Relaxed point defects in CuAlI4 (P-42c)

Each is one defect in a periodic cell, named by the atoms that it adds and removes. Nearby atoms may have rearranged, and its site needn't be the most stable one. Unless it was free, the lattice is the bulk crystal's, which may come from another functional.

One I vacancy (Al8Cu8I31, charge +1), loosely relaxed in r2SCAN+rVV10:
47
Lattice="-12.1534 0 0 0 -12.1534 0 -6.0767 -6.0767 11.4441" pbc="T T T"
Cu -6.052 -6.038 0.085
I -4.614 -10.714 1.343
I -10.576 -10.651 1.396
I -7.647 -7.589 1.413
I -1.575 -7.62 1.403
I -10.59 -4.591 1.428
I -7.615 -1.577 1.414
I -1.541 -1.543 1.429
I -4.466 -4.542 1.453
Al -3.093 -12.187 2.795
Al -9.1 -12.125 2.841
Al -9.129 -6.1 2.884
Al -3 -6.095 2.87
I -13.733 -10.679 4.238
I -10.437 -13.773 4.286
I -4.519 -13.696 4.279
I -7.656 -10.65 4.322
I -4.448 -7.634 4.312
I -13.704 -4.551 4.308
I -7.622 -4.601 4.306
I -10.596 -7.619 4.351
Cu -12.536 -12.717 5.135
Cu -6.05 -12.161 5.72
Cu -6.037 -6.116 5.718
Cu -12.092 -5.996 5.735
I -13.716 -13.728 7.141
I -7.565 -13.717 7.15
I -4.5 -10.609 7.128
I -7.563 -7.689 7.123
I -10.567 -4.459 7.147
I -4.549 -4.523 7.136
I -13.656 -7.554 7.17
Al -12.119 -15.164 8.551
Al -6.048 -15.193 8.578
Al -6.042 -9.162 8.558
Al -12.777 -8.142 9.467
I -13.65 -16.66 10.014
I -7.581 -16.648 10.026
I -16.665 -13.743 10.027
I -10.666 -13.637 9.986
I -7.574 -10.611 10
I -13.552 -10.488 9.993
I -16.713 -7.667 10.029
I -10.381 -7.638 9.963
Cu -12.167 -6.285 11.253
Cu -18.212 -12.187 11.43
Cu -6.087 -6.086 11.425

One I vacancy (Al8Cu8I31, charge -1), loosely relaxed in r2SCAN+rVV10:
47
Lattice="-12.1534 0 0 0 -12.1534 0 -6.0767 -6.0767 11.4441" pbc="T T T"
Cu -12.127 -12.141 0.016
Cu -12.14 -6.084 0.014
I -4.501 -10.875 1.217
I -10.556 -10.585 1.408
I -7.66 -7.595 1.436
I -1.587 -7.605 1.415
I -4.535 -4.565 1.367
I -10.61 -4.57 1.497
I -7.739 -1.521 1.469
I -1.456 -1.539 1.485
Al -3.004 -12.168 2.848
Al -3.068 -6.058 2.831
Al -9.069 -12.029 2.93
Al -9.141 -6.123 2.908
I -7.457 -10.535 4.241
I -4.55 -7.583 4.248
I -4.482 -13.696 4.293
I -13.812 -10.596 4.32
I -13.747 -4.568 4.289
I -7.676 -4.57 4.327
I -10.598 -7.644 4.372
I -10.566 -13.142 4.681
Cu -6.032 -12.148 5.708
Cu -6.064 -6.073 5.735
Cu -12.251 -6.146 5.762
Cu -12.023 -11.413 6.36
I -7.542 -13.717 7.144
I -13.594 -13.643 7.117
I -13.785 -7.655 7.134
I -10.667 -4.519 7.111
I -4.52 -4.509 7.143
I -4.55 -10.575 7.16
I -7.581 -7.641 7.167
Al -12.203 -9.707 7.999
Al -12.166 -15.186 8.555
Al -6.03 -15.188 8.589
Al -6.06 -9.111 8.603
I -10.766 -8.033 9.714
I -13.627 -16.709 10.011
I -7.563 -16.656 10.017
I -16.676 -13.709 10.025
I -10.646 -13.716 10.009
I -13.791 -10.605 10.03
I -7.583 -10.601 10.014
I -16.694 -7.651 10.05
Cu -12.128 -6.4 11.188
Cu -12.236 -12.132 11.358

One Al vacancy (Al7Cu8I32, charge -3), relaxed in r2SCAN+rVV10:
47
Lattice="-12.1534 0 0 0 -12.1534 0 -6.0767 -6.0767 11.4441" pbc="T T T"
Cu -12.152 -6.102 0.014
Cu -6.08 -6.06 0.017
Cu -12.154 -11.962 0.084
Cu -6.083 -0.197 0.079
I -4.484 -10.676 1.367
I -10.686 -10.505 1.438
I -7.67 -7.584 1.392
I -10.573 -4.575 1.396
I -7.553 -1.652 1.433
I -1.602 -1.484 1.375
I -1.538 -7.622 1.473
I -4.523 -4.539 1.455
Al -3.044 -12.153 2.859
Al -9.115 -6.076 2.859
Al -3.04 -6.082 2.856
I -10.683 -13.817 4.295
I -4.486 -13.642 4.342
I -7.55 -10.482 4.29
I -10.555 -7.584 4.331
I -4.528 -7.624 4.256
I -7.668 -4.565 4.321
I -13.712 -4.537 4.256
I -13.762 -10.673 4.355
Cu -12.15 -12.343 5.629
Cu -6.081 -11.96 5.62
Cu -12.151 -6.056 5.69
Cu -6.081 -6.095 5.689
I -7.571 -13.694 7.002
I -10.664 -10.607 7.012
I -13.655 -7.626 7.142
I -4.572 -4.527 7.143
I -13.745 -13.738 7.24
I -4.491 -10.564 7.246
I -7.539 -7.632 7.197
I -10.69 -4.51 7.193
Al -6.149 -15.16 8.516
Al -12.085 -9.144 8.521
Al -12.226 -15.219 8.639
Al -6.011 -9.084 8.644
I -7.665 -16.637 9.919
I -10.56 -7.667 9.918
I -16.765 -13.73 9.974
I -10.643 -13.708 10.017
I -13.62 -10.585 9.97
I -7.589 -10.604 10.016
I -13.641 -16.693 10.148
I -16.741 -7.624 10.159

One Al vacancy (Al7Cu8I32, charge -2, atomic moments summing to 0.8 μB), relaxed in r2SCAN+rVV10:
47
Lattice="-12.1534 0 0 0 -12.1534 0 -6.0767 -6.0767 11.4441" pbc="T T T"
Cu -12.141 -6.088 0.021
Cu -6.083 -6.07 0.02
Cu -12.185 -11.971 0.082
Cu -6.039 -0.194 0.083
I -4.459 -10.65 1.367
I -7.663 -7.601 1.409
I -1.548 -7.616 1.45
I -10.568 -4.552 1.414
I -1.619 -1.503 1.37
I -10.666 -10.631 1.485
I -4.522 -4.543 1.451
I -7.575 -1.485 1.511
Al -3.039 -12.154 2.857
Al -9.115 -6.078 2.861
Al -3.037 -6.083 2.856
I -10.659 -13.663 4.229
I -7.591 -10.668 4.209
I -4.46 -13.658 4.347
I -13.781 -10.65 4.349
I -10.553 -7.604 4.321
I -4.522 -7.615 4.27
I -7.669 -4.555 4.314
I -13.713 -4.547 4.271
Cu -12.195 -12.341 5.627
Cu -6.046 -11.962 5.624
Cu -12.142 -6.073 5.691
Cu -6.088 -6.088 5.694
I -7.553 -13.693 7.053
I -10.681 -10.616 7.062
I -7.561 -7.71 7.104
I -13.66 -7.623 7.145
I -4.574 -4.531 7.146
I -10.679 -4.449 7.112
I -13.747 -13.704 7.237
I -4.494 -10.601 7.238
Al -6.13 -15.18 8.544
Al -12.107 -9.125 8.544
Al -12.208 -15.203 8.613
Al -6.032 -9.102 8.617
I -7.67 -16.675 9.917
I -10.562 -7.631 9.919
I -16.752 -13.78 10.044
I -10.647 -13.705 10.014
I -7.583 -10.605 10.016
I -13.628 -16.691 10.107
I -13.627 -10.511 10.064
I -16.756 -7.619 10.107

One interstitial I atom (Al8Cu8I33, charge +1), relaxed in r2SCAN+rVV10:
49
Lattice="-12.1534 0 0 0 -12.1534 0 -6.0767 -6.0767 11.4441" pbc="T T T"
Cu -12.078 -6.103 0.046
Cu -6.162 -6.126 0.017
Cu -12.137 -0.018 0.009
Cu -6.206 -0.051 0.068
I -4.532 -10.668 1.317
I -1.608 -7.605 1.326
I -4.549 -4.583 1.36
I -1.598 -1.554 1.354
I -10.62 -10.669 1.481
I -7.685 -7.63 1.476
I -10.628 -4.517 1.477
I -7.675 -1.636 1.488
Al -3.11 -12.208 2.761
Al -3.032 -6.07 2.773
Al -9.133 -12.214 2.852
Al -9.157 -6.074 2.853
I -7.489 -10.714 4.081
I -10.789 -7.573 4.095
I -13.811 -10.677 4.208
I -4.476 -7.624 4.209
I -10.557 -13.751 4.35
I -4.517 -13.729 4.255
I -13.769 -4.551 4.258
I -7.71 -4.55 4.334
Cu -12.504 -12.504 5.423
Cu -5.823 -5.853 5.47
Cu -6.076 -12.202 5.673
Cu -12.201 -6.071 5.67
I -13.817 -13.877 7.146
I -4.557 -10.568 7.076
I -9.167 -9.189 7.074
I -13.708 -7.701 7.079
I -4.49 -4.417 7.139
I -7.592 -13.671 7.182
I -10.689 -4.595 7.182
I -11.257 -11.113 7.344
I -7.084 -7.212 7.339
Al -12.244 -15.313 8.619
Al -6.048 -15.127 8.61
Al -12.423 -9.143 8.73
Al -5.847 -9.132 8.729
I -13.784 -16.736 10.066
I -7.547 -16.577 10.087
I -10.741 -13.858 10.092
I -16.648 -13.719 10.06
I -7.46 -10.526 10.115
I -10.805 -7.74 10.107
I -16.542 -7.613 10.146
I -13.883 -10.634 10.171

One interstitial I atom (Al8Cu8I33, charge -1), loosely relaxed in r2SCAN+rVV10:
49
Lattice="-12.1534 0 0 0 -12.1534 0 -6.0767 -6.0767 11.4441" pbc="T T T"
Cu -6.16 -6.054 0.022
Cu -12.033 -0.09 0.079
I -3.381 -10.59 1.135
I -1.49 -7.491 1.35
I -4.535 -4.552 1.386
I -8.089 -1.962 1.402
I -10.636 -10.647 1.532
I -7.83 -7.439 1.454
I -10.795 -4.548 1.495
I -1.305 -1.709 1.555
I -6.653 -10.818 1.819
Al -8.802 -11.997 2.845
Al -3.046 -6.086 2.799
Al -2.688 -12.172 2.898
Al -9.275 -5.992 2.933
I -4.543 -13.482 4.121
I -4.546 -7.676 4.14
I -13.766 -4.602 4.318
I -10.439 -13.584 4.373
I -10.642 -7.61 4.373
I -7.746 -4.557 4.384
I -13.563 -10.66 4.511
I -8.065 -10.616 5.008
Cu -6.045 -6.12 5.593
Cu -6.068 -12.079 5.721
Cu -12.195 -6.088 5.778
Cu -11.969 -12.194 5.853
I -4.49 -4.423 6.81
I -13.681 -13.724 7.096
I -4.504 -10.553 7.117
I -13.725 -7.704 7.123
I -7.52 -13.748 7.174
I -7.564 -7.546 7.166
I -10.684 -4.53 7.201
I -10.711 -10.619 7.508
Al -5.885 -15.203 8.446
Al -6.049 -9.09 8.526
Al -12.331 -15.297 8.584
Al -12.291 -9.079 8.741
I -14.029 -16.817 9.686
I -7.286 -16.774 9.828
I -7.587 -10.551 9.947
I -16.627 -13.698 9.966
I -16.66 -7.69 9.981
I -13.824 -10.626 10.073
I -10.84 -13.916 10.157
I -10.834 -7.539 10.18
Cu -6.031 -12.118 11.299
Cu -12.831 -6.393 11.313

One interstitial I atom (Al8Cu8I33, charge -2, atomic moments summing to 0.5 μB), loosely relaxed in r2SCAN+rVV10:
49
Lattice="-12.1534 0 0 0 -12.1534 0 -6.0767 -6.0767 11.4441" pbc="T T T"
Cu -12.019 -0.109 0.043
I -3.421 -10.533 1.104
I -7.733 -7.364 1.348
I -10.793 -4.569 1.437
I -8.088 -1.994 1.44
I -1.447 -7.476 1.487
I -4.524 -4.448 1.537
I -1.34 -1.697 1.509
I -10.695 -10.664 1.564
I -6.727 -10.808 1.702
Al -2.722 -12.146 2.843
Al -8.816 -12.008 2.822
Al -9.237 -6.002 2.861
Al -3.022 -6.027 2.871
I -4.569 -13.456 4.075
I -4.549 -7.662 4.158
I -10.592 -7.591 4.336
I -10.447 -13.587 4.377
I -13.711 -4.563 4.378
I -7.773 -4.576 4.381
I -13.588 -10.736 4.522
I -8.031 -10.625 4.968
Cu -6.102 -6.155 5.61
Cu -6.053 -12.09 5.718
Cu -12.107 -6.06 5.828
Cu -12.009 -12.293 5.926
I -4.538 -4.395 6.723
I -13.723 -7.729 7.022
I -7.517 -13.764 7.133
I -4.516 -10.59 7.151
I -7.6 -7.577 7.189
I -13.597 -13.801 7.273
I -10.689 -4.524 7.298
I -10.724 -10.505 7.362
Al -5.885 -15.212 8.424
Al -6.107 -9.157 8.548
Al -12.295 -9.041 8.691
Al -12.276 -15.352 9.053
I -14.328 -17.094 9.588
I -7.277 -16.783 9.815
I -7.663 -10.634 9.928
I -16.644 -13.725 9.974
I -16.696 -7.764 9.974
I -10.414 -13.486 10.088
I -13.763 -10.604 10.06
I -10.883 -7.525 10.191
Cu -12.994 -6.417 11.211
Cu -6.081 -12.163 11.288
Cu -12.042 -12.048 11.419

One interstitial Al atom (Al9Cu8I32, charge +3), loosely relaxed in r2SCAN+rVV10:
49
Lattice="-12.1534 0 0 0 -12.1534 0 -6.0767 -6.0767 11.4441" pbc="T T T"
Cu -0.119 -5.976 0.142
Cu -5.974 -0.105 0.136
I -4.496 -10.613 1.412
I -7.614 -7.595 1.449
I -1.59 -7.631 1.408
I -4.532 -4.566 1.427
I -10.569 -4.544 1.405
I -7.669 -1.549 1.41
I -1.543 -1.512 1.428
I -10.62 -10.644 1.459
Al -3.023 -12.141 2.859
Al -3.058 -6.097 2.861
Al -8.924 -12.241 3.037
Al -9.306 -5.996 3.032
I -4.491 -13.679 4.271
I -10.619 -13.627 4.29
I -13.725 -10.576 4.264
I -4.511 -7.66 4.275
I -13.727 -4.558 4.257
I -7.615 -4.62 4.293
I -7.588 -10.575 4.352
I -10.637 -7.656 4.354
Cu -5.967 -12.13 5.709
Cu -12.171 -12.046 5.713
Cu -6.055 -6.182 5.724
Cu -12.252 -6.097 5.712
I -13.724 -13.653 7.09
I -4.505 -4.565 7.097
I -10.687 -4.544 7.15
I -7.538 -13.678 7.151
I -10.634 -10.583 7.183
I -4.501 -10.588 7.182
I -13.721 -7.637 7.175
I -7.596 -7.648 7.181
Al -6.167 -15.378 8.407
Al -12.074 -15.007 8.403
Al -12.166 -9.099 8.587
Al -6.062 -9.127 8.588
I -13.666 -16.703 9.992
I -7.618 -16.641 10.035
I -10.616 -13.762 10.037
I -16.72 -13.692 9.989
I -13.702 -10.566 10.035
I -7.601 -10.594 10.02
I -16.67 -7.663 10.035
I -10.63 -7.63 10.022
Cu -12.047 -12.048 11.287
Cu -6.171 -6.183 11.294
Al -15.194 -15.197 11.439

I in place of one Cu atom (Al8Cu7I33, charge -2), loosely relaxed in r2SCAN+rVV10:
48
Lattice="-12.1534 0 0 0 -12.1534 0 -6.0767 -6.0767 11.4441" pbc="T T T"
Cu -6.073 -6.05 0.145
I -10.724 -10.864 1.241
I -4.429 -10.81 1.412
I -10.526 -4.495 1.423
I -7.602 -1.642 1.429
I -7.644 -7.603 1.491
I -4.498 -4.514 1.481
I -1.422 -7.355 1.652
I -1.544 -1.833 1.86
Al -9.222 -12.239 2.684
Al -9.107 -6.029 2.873
Al -3.031 -12.348 2.957
Al -2.99 -5.923 3.006
I -7.72 -10.704 4.054
I -10.548 -13.73 4.323
I -13.783 -10.691 4.333
I -10.59 -7.57 4.256
I -4.456 -7.524 4.314
I -7.648 -4.51 4.309
I -4.606 -13.707 4.432
I -13.748 -4.509 4.614
Cu -12.138 -12.18 5.676
Cu -6.129 -11.974 5.664
Cu -12.02 -6.056 5.802
Cu -6.153 -6.065 5.757
I -7.55 -8.06 6.509
I -7.636 -13.603 7.011
I -13.585 -7.748 6.997
I -13.616 -13.783 7.134
I -10.61 -10.641 7.102
I -4.669 -10.505 7.116
I -10.51 -4.573 7.312
I -4.776 -4.565 7.375
Al -12.229 -9.262 8.54
Al -12.119 -15.22 8.632
Al -6.121 -14.896 8.612
Al -6.154 -8.751 8.719
I -16.532 -13.538 9.923
I -7.529 -10.678 9.945
I -16.126 -7.992 9.853
I -7.288 -6.762 9.859
I -13.665 -16.692 10.032
I -13.657 -10.82 9.962
I -10.783 -7.822 10.025
I -10.717 -13.656 10.078
I -7.701 -15.628 10.354
Cu -18.121 -12.092 11.396
Cu -12.187 -6.157 11.44

I in place of one Cu atom (Al8Cu7I33, charge -1, atomic moments summing to 0.7 μB), loosely relaxed in r2SCAN+rVV10:
48
Lattice="-12.1534 0 0 0 -12.1534 0 -6.0767 -6.0767 11.4441" pbc="T T T"
Cu -6.195 -12.167 0.078
Cu -6.064 -6.081 0.109
I -10.598 -10.734 1.401
I -10.531 -4.511 1.448
I -4.511 -10.733 1.46
I -7.611 -7.614 1.539
I -4.52 -4.495 1.458
I -7.642 -1.649 1.471
I -1.561 -1.59 1.484
I -1.434 -7.338 1.557
Al -9.204 -12.26 2.79
Al -3.024 -12.292 2.883
Al -9.119 -6.057 2.892
Al -2.957 -5.87 2.935
I -7.608 -10.829 4.164
I -13.762 -10.687 4.303
I -10.63 -7.576 4.284
I -4.346 -7.521 4.279
I -7.675 -4.523 4.348
I -10.598 -13.741 4.364
I -4.505 -13.737 4.4
I -13.682 -4.433 4.478
Cu -6.084 -6.106 5.627
Cu -12.167 -12.169 5.709
Cu -6.017 -12.12 5.762
Cu -12.108 -6.048 5.79
I -7.458 -8.147 6.412
I -7.609 -13.665 7.139
I -10.66 -10.607 7.147
I -4.55 -10.563 7.149
I -13.668 -7.685 7.076
I -13.627 -13.771 7.178
I -10.579 -4.575 7.308
I -4.733 -4.579 7.299
Al -12.288 -9.23 8.571
Al -6.037 -8.895 8.638
Al -12.135 -15.214 8.67
Al -6.081 -15.014 8.675
I -7.563 -6.683 9.199
I -16.558 -13.577 9.963
I -13.695 -10.795 10
I -7.539 -10.563 9.967
I -16.334 -7.864 10.024
I -13.713 -16.648 10.077
I -10.644 -13.708 10.101
I -10.898 -7.82 10.14
I -7.517 -15.911 10.546
Cu -18.12 -12.057 11.374

I in place of one Al atom (Al7Cu8I33, charge +2), loosely relaxed in r2SCAN+rVV10:
48
Lattice="-12.1534 0 0 0 -12.1534 0 -6.0767 -6.0767 11.4441" pbc="T T T"
Cu -6.044 -6.063 0.023
Cu -0.027 -6.114 0.038
I -7.513 -1.76 0.904
I -10.631 -10.345 0.968
I -4.535 -10.639 1.412
I -7.636 -7.594 1.418
I -1.616 -7.628 1.438
I -10.586 -4.558 1.4
I -4.499 -4.522 1.437
I -1.477 -1.457 1.45
I -9.264 -12.31 2.818
Al -3.026 -12.128 2.862
Al -9.12 -6.077 2.858
Al -3.056 -6.073 2.865
I -4.561 -13.618 4.282
I -13.675 -10.64 4.31
I -10.598 -7.599 4.298
I -4.493 -7.632 4.295
I -7.66 -4.561 4.323
I -13.763 -4.53 4.287
I -7.556 -10.348 4.732
I -10.701 -13.931 4.839
Cu -5.932 -11.938 5.738
Cu -12.193 -6.071 5.682
Cu -6.064 -6.112 5.703
Cu -12.304 -12.251 5.833
I -7.518 -7.804 7.021
I -4.551 -4.552 7.124
I -10.741 -4.412 7.064
I -7.491 -13.64 7.153
I -10.689 -10.611 7.153
I -13.679 -7.597 7.156
I -13.877 -13.668 7.306
I -4.358 -10.664 7.34
Al -6.143 -15.289 8.518
Al -12.09 -9.027 8.541
Al -12.218 -15.108 8.616
Al -6.023 -9.216 8.631
I -7.773 -16.739 9.837
I -10.415 -7.574 9.841
I -13.594 -16.707 10.006
I -10.633 -13.681 10.003
I -7.596 -10.646 10.022
I -16.795 -7.589 9.993
I -13.57 -10.486 10.086
I -16.808 -13.912 10.165
Cu -6.176 -18.054 11.384
Cu -11.975 -6.199 11.36

I in place of one Al atom (Al7Cu8I33, charge -2), loosely relaxed in r2SCAN+rVV10:
48
Lattice="-12.1534 0 0 0 -12.1534 0 -6.0767 -6.0767 11.4441" pbc="T T T"
Cu -12.16 -6.022 0.059
Cu -5.919 -0.233 0.111
I -10.694 -10.16 0.859
I -1.559 -1.419 1.277
I -4.396 -10.642 1.351
I -1.543 -7.6 1.443
I -7.626 -7.549 1.376
I -10.546 -4.523 1.44
I -4.488 -4.53 1.445
I -7.354 -1.766 1.415
Al -3.011 -12.16 2.843
I -10.456 -12.166 2.908
Al -9.078 -6.065 2.862
Al -3.034 -6.074 2.855
I -4.494 -7.621 4.248
I -4.406 -13.679 4.324
I -7.328 -10.361 4.268
I -10.516 -7.625 4.298
I -13.702 -4.558 4.279
I -7.632 -4.575 4.344
I -13.765 -10.731 4.438
I -10.765 -14.177 4.924
Cu -5.914 -11.92 5.573
Cu -12.16 -6.134 5.656
Cu -6.028 -6.105 5.696
Cu -12.294 -12.361 5.933
I -7.475 -13.567 6.965
I -10.636 -10.639 7.035
I -13.656 -7.668 7.124
I -7.514 -7.619 7.188
I -4.549 -4.52 7.162
I -4.428 -10.531 7.262
I -10.73 -4.684 7.292
I -13.839 -13.837 7.389
Al -6.114 -15.092 8.451
Al -12.086 -9.156 8.527
Al -5.989 -9.073 8.627
Al -12.207 -15.283 8.707
I -7.721 -16.545 9.789
I -16.794 -13.582 9.917
I -10.504 -7.73 9.901
I -10.622 -13.711 9.987
I -13.611 -10.599 9.972
I -7.563 -10.562 10.02
I -16.682 -7.603 10.124
I -13.562 -16.802 10.195
Cu -6.146 -18.001 11.236
Cu -12.101 -12.113 11.437

I in place of one Al atom (Al7Cu8I33, charge +1, atomic moments summing to 0.8 μB), loosely relaxed in r2SCAN+rVV10:
48
Lattice="-12.1534 0 0 0 -12.1534 0 -6.0767 -6.0767 11.4441" pbc="T T T"
Cu -12.163 -6.067 0.043
Cu -6.041 -6.075 0.015
I -10.745 -10.402 1.071
I -7.281 -1.662 1.138
I -4.445 -10.562 1.436
I -7.637 -7.587 1.411
I -1.589 -7.598 1.435
I -10.552 -4.535 1.402
I -4.504 -4.532 1.435
I -1.513 -1.437 1.408
I -9.695 -12.755 2.55
Al -2.981 -12.09 2.868
Al -9.1 -6.066 2.857
Al -3.055 -6.072 2.871
I -4.44 -13.609 4.33
I -13.654 -10.602 4.331
I -10.576 -7.587 4.288
I -4.497 -7.609 4.305
I -13.748 -4.542 4.29
I -7.661 -4.543 4.33
I -7.451 -10.417 4.499
I -10.878 -13.95 4.858
Cu -5.904 -11.913 5.665
Cu -12.186 -6.091 5.681
Cu -6.063 -6.091 5.718
Cu -12.333 -12.162 5.941
I -7.494 -13.614 7.08
I -10.624 -10.571 7.122
I -7.533 -7.748 7.062
I -4.553 -4.534 7.147
I -13.672 -7.61 7.173
I -10.73 -4.506 7.15
I -13.841 -13.716 7.336
I -4.374 -10.649 7.334
Al -6.15 -15.228 8.508
Al -6.031 -9.167 8.612
Al -12.117 -9.089 8.559
Al -12.187 -15.163 8.651
I -7.799 -16.714 9.772
I -10.479 -7.644 9.922
I -10.606 -13.684 9.993
I -13.599 -10.58 10.009
I -7.586 -10.612 10.025
I -16.767 -7.592 10.026
I -13.617 -16.697 10.082
I -16.814 -13.871 10.138
Cu -6.227 -18.052 11.273
Cu -11.906 -6.078 11.38

I in place of one Al atom (Al7Cu8I33, charge -1, atomic moments summing to 0.8 μB), relaxed in r2SCAN+rVV10:
48
Lattice="-12.1534 0 0 0 -12.1534 0 -6.0767 -6.0767 11.4441" pbc="T T T"
Cu -12.163 -6.027 0.053
Cu -5.935 -0.22 0.099
I -10.7 -10.17 0.874
I -1.519 -1.425 1.306
I -4.397 -10.644 1.365
I -7.622 -7.556 1.388
I -1.554 -7.597 1.435
I -10.555 -4.525 1.441
I -4.484 -4.535 1.431
I -7.434 -1.676 1.414
Al -2.984 -12.159 2.848
I -10.321 -12.166 2.899
Al -9.088 -6.071 2.862
Al -3.035 -6.077 2.857
I -4.401 -13.679 4.314
I -7.388 -10.459 4.251
I -10.531 -7.632 4.294
I -4.486 -7.622 4.269
I -13.712 -4.562 4.285
I -7.632 -4.576 4.334
I -13.707 -10.73 4.414
I -10.735 -14.163 4.905
Cu -5.927 -11.93 5.592
Cu -12.164 -6.136 5.659
Cu -6.03 -6.098 5.701
Cu -12.265 -12.365 5.924
I -7.486 -13.577 7.006
I -10.634 -10.642 7.08
I -13.656 -7.669 7.133
I -4.433 -10.536 7.227
I -7.53 -7.646 7.151
I -4.545 -4.521 7.157
I -10.726 -4.67 7.271
I -13.831 -13.803 7.383
Al -6.103 -15.114 8.47
Al -12.1 -9.147 8.542
Al -6.012 -9.08 8.612
Al -12.196 -15.263 8.687
I -7.729 -16.568 9.79
I -16.785 -13.59 9.923
I -10.514 -7.712 9.94
I -10.618 -13.714 9.991
I -13.622 -10.563 10.021
I -7.566 -10.562 10.017
I -16.7 -7.594 10.084
I -13.583 -16.775 10.162
Cu -6.149 -18.002 11.242
Cu -12.105 -12.128 11.432

I in place of one Al atom (Al7Cu8I33, charge -3, atomic moments summing to 0.7 μB), loosely relaxed in r2SCAN+rVV10:
48
Lattice="-12.1534 0 0 0 -12.1534 0 -6.0767 -6.0767 11.4441" pbc="T T T"
Cu -12.158 -5.993 0.069
Cu -5.954 -0.22 0.079
I -10.818 -10.015 0.655
I -4.378 -10.66 1.326
I -1.531 -1.439 1.339
I -7.646 -7.558 1.357
I -1.532 -7.583 1.433
I -4.489 -4.556 1.434
I -7.32 -1.793 1.414
I -10.552 -4.5 1.471
Al -3.007 -12.161 2.851
Al -9.086 -6.075 2.86
Al -3.017 -6.072 2.862
I -10.352 -12.068 2.984
I -4.399 -13.68 4.342
I -7.224 -10.301 4.273
I -10.531 -7.665 4.253
I -4.485 -7.601 4.271
I -13.686 -4.573 4.297
I -13.77 -10.704 4.41
I -7.641 -4.589 4.355
I -10.844 -14.36 5.089
Cu -5.94 -11.94 5.605
Cu -12.15 -6.174 5.65
Cu -6.01 -6.078 5.731
Cu -12.264 -12.375 5.782
I -7.486 -13.605 6.928
I -10.648 -10.653 6.996
I -13.655 -7.707 7.146
I -4.431 -10.437 7.205
I -7.53 -7.585 7.208
I -4.537 -4.5 7.219
I -13.837 -13.832 7.402
I -10.727 -4.929 7.435
Al -6.096 -15.041 8.51
Al -12.071 -9.2 8.527
Al -12.18 -15.329 8.631
Al -5.992 -9.043 8.634
I -7.753 -16.528 9.75
I -16.799 -13.32 9.748
I -10.616 -13.73 9.935
I -13.62 -10.642 9.953
I -7.577 -10.526 10.022
I -10.502 -7.829 9.973
I -13.567 -16.752 10.223
I -16.709 -7.593 10.158
Cu -6.181 -18.007 11.32
Cu -12.095 -12.156 11.416

Cu in place of one I atom (Al8Cu9I31, charge +2), loosely relaxed in r2SCAN+rVV10:
48
Lattice="-12.1534 0 0 0 -12.1534 0 -6.0767 -6.0767 11.4441" pbc="T T T"
Cu -6.046 -6.024 0.132
I -4.579 -10.712 1.3
I -10.533 -10.613 1.352
I -7.641 -7.585 1.387
I -1.532 -7.58 1.367
I -10.577 -4.56 1.426
I -4.431 -4.508 1.399
I -7.561 -1.542 1.381
I -1.501 -1.521 1.377
Al -3.041 -12.173 2.753
Al -9.055 -12.072 2.8
Al -2.966 -6.063 2.842
Al -9.107 -6.066 2.873
I -10.378 -13.743 4.24
I -13.697 -10.612 4.168
I -4.436 -13.674 4.269
I -7.597 -10.619 4.277
I -10.553 -7.613 4.331
I -4.429 -7.602 4.256
I -7.569 -4.567 4.258
I -13.662 -4.511 4.278
Cu -12.435 -12.596 5.028
Cu -6 -12.136 5.679
Cu -5.981 -6.072 5.685
Cu -12.071 -6.002 5.683
I -7.522 -13.681 7.107
I -13.605 -13.619 7.129
I -4.453 -10.571 7.08
I -7.512 -7.641 7.092
I -13.646 -7.546 7.116
I -4.483 -4.469 7.091
I -10.517 -4.445 7.077
Al -12.033 -15.212 8.525
Al -6.006 -15.162 8.529
Al -5.989 -9.117 8.51
Cu -12.525 -12.391 9.115
Al -12.792 -8.016 9.44
I -10.36 -7.67 9.91
I -13.61 -16.62 9.979
I -7.537 -16.622 9.977
I -16.634 -13.707 9.987
I -10.532 -13.674 10.02
I -7.52 -10.562 9.958
I -16.656 -7.618 9.985
I -13.713 -10.378 10.102
Cu -12.113 -6.268 11.218
Cu -18.176 -12.148 11.393
Cu -18.202 -6.055 11.395

Cu in place of one I atom (Al8Cu9I31, charge -2), loosely relaxed in r2SCAN+rVV10:
48
Lattice="-12.1534 0 0 0 -12.1534 0 -6.0767 -6.0767 11.4441" pbc="T T T"
Cu -12.093 -12.151 0.196
I -4.545 -10.692 1.312
I -7.62 -1.559 1.323
I -7.602 -7.623 1.402
I -10.538 -4.712 1.418
I -4.529 -4.555 1.416
I -1.635 -1.537 1.443
I -1.565 -7.643 1.461
I -10.624 -10.58 1.617
Al -3.176 -12.183 2.829
Al -3.053 -6.07 2.837
Al -9.079 -6.187 2.904
I -10.523 -13.922 4.073
Al -10.111 -11.317 4.16
I -13.71 -4.549 4.246
I -4.578 -13.714 4.322
I -13.921 -10.695 4.34
I -7.531 -10.693 4.25
I -4.494 -7.62 4.282
I -7.624 -4.627 4.314
I -10.567 -7.62 4.487
Cu -11.975 -12.165 5.459
Cu -6.042 -6.119 5.736
Cu -6.081 -12.142 5.796
Cu -12.245 -6.048 5.808
Cu -10.894 -10.111 6.119
I -13.512 -13.603 7.07
I -10.611 -4.466 7.111
I -7.579 -13.781 7.154
I -4.534 -10.593 7.233
I -7.522 -7.67 7.194
I -13.759 -7.499 7.248
I -4.511 -4.547 7.166
Al -11.813 -9.21 8.101
Al -6.048 -15.236 8.599
Al -12.116 -15.149 8.559
Al -6.029 -9.113 8.689
I -13.452 -10.535 9.821
I -10.526 -7.653 9.851
I -13.586 -16.599 10.032
I -16.661 -13.772 10.017
I -10.566 -13.697 10.004
I -7.591 -10.635 10.049
I -7.518 -16.711 10.063
I -16.691 -7.726 10.217
Cu -12.153 -6.327 11.336
Cu -18.223 -12.243 11.442
Cu -12.162 -12.116 11.354
